Relaxed crystal structures

Ta3AlC2 (P63/mmc), relaxed in PBE:
{"group": "P6_3/mmc", "cell": {"a": 3.101, "c": 19.259}, "sites": [["Ta", "2a", 0, 0, 0], ["Ta", "4f", "1/3", "2/3", 0.134], ["Al", "2b", 0, 0, 0.25], ["C", "4f", "1/3", "2/3", 0.5683]]}

TaNbC2 (R-3m), relaxed in PBE:
{"group": "R-3m", "cell": {"a": 3.168, "c": 15.527}, "sites": [["Ta", "3a", 0, 0, 0], ["Nb", "3b", 0, 0, 0.5], ["C", "6c", 0, 0, 0.2513]]}

TiWC2 (R-3m), relaxed in PBE:
{"group": "R-3m", "cell": {"a": 3.067, "c": 15.116}, "sites": [["W", "3a", 0, 0, 0], ["Ti", "3b", 0, 0, 0.5], ["C", "6c", 0, 0, 0.2495]]}

WMoC2 (P-6m2), relaxed in PBE:
{"group": "P-6m2", "cell": {"a": 2.92, "c": 5.67}, "sites": [["W", "1a", 0, 0, 0], ["Mo", "1b", 0, 0, 0.5], ["C", "2h", "1/3", "2/3", 0.2503]]}

W3MoC4 (P-6m2), relaxed in PBE:
{"group": "P-6m2", "cell": {"a": 5.84, "c": 2.842}, "sites": [["Mo", "1a", 0, 0, 0], ["W", "3j", 0.4997, 0.5003, 0], ["C", "3k", 0.1674, 0.8326, 0.5], ["C", "1f", "2/3", "1/3", 0.5]]}

Mo2Re2C3 (P63/mmc), relaxed in PBE:
{"group": "P6_3/mmc", "cell": {"a": 2.884, "c": 21.278}, "sites": [["Re", "4f", "1/3", "2/3", 0.5509], ["Mo", "4f", "1/3", "2/3", 0.6832], ["C", "4f", "1/3", "2/3", 0.1148], ["C", "2c", "1/3", "2/3", 0.25]]}

W2Mo2ReC5 (P-6m2), relaxed in PBE:
{"group": "P-6m2", "cell": {"a": 2.911, "c": 14.14}, "sites": [["Re", "1a", 0, 0, 0], ["W", "2g", 0, 0, 0.1998], ["Mo", "2g", 0, 0, 0.4002], ["C", "2h", "1/3", "2/3", 0.0974], ["C", "2h", "1/3", "2/3", 0.2989], ["C", "1d", "1/3", "2/3", 0.5]]}

W2Mo2ReC5 (C2), no spin, relaxed in PBE:
{"group": "C2", "cell": {"a": 6.358, "b": 5.039, "c": 6.471, "beta": 91.37}, "sites": [["Re", "2a", 0, 0, 0], ["Mo", "4c", 0.4007, 0.0005, 0.1989], ["W", "4c", 0.8, 0.0004, 0.3991], ["C", "4c", 0.2004, 0.3319, 0.0994], ["C", "4c", 0.5976, 0.3345, 0.2987], ["C", "2b", 0, 0.3342, 0.5]]}

WMoReC3 (R3), relaxed in PBE:
{"group": "R3", "cell": {"a": 5.034, "c": 8.454}, "sites": [["Re", "3a", 0, 0, 0], ["W", "3a", 0, 0, 0.3342], ["Mo", "3a", 0, 0, 0.667], ["C", "9b", 0.3323, 0.0001, 0.1671]]}

W3Mo2Re2C7 (C2), relaxed in PBE:
{"group": "C2", "cell": {"a": 6.349, "b": 5.037, "c": 9.17, "beta": 99.36}, "sites": [["W", "2a", 0, 0, 0], ["W", "4c", 0.4284, 0.002, 0.1436], ["Re", "4c", 0.8579, 0.0011, 0.2864], ["Mo", "4c", 0.2866, 0.0015, 0.4289], ["C", "4c", 0.216, 0.3352, 0.0722], ["C", "4c", 0.6437, 0.3338, 0.2149], ["C", "4c", 0.0723, 0.3342, 0.3568], ["C", "2b", 0, 0.8361, 0.5]]}
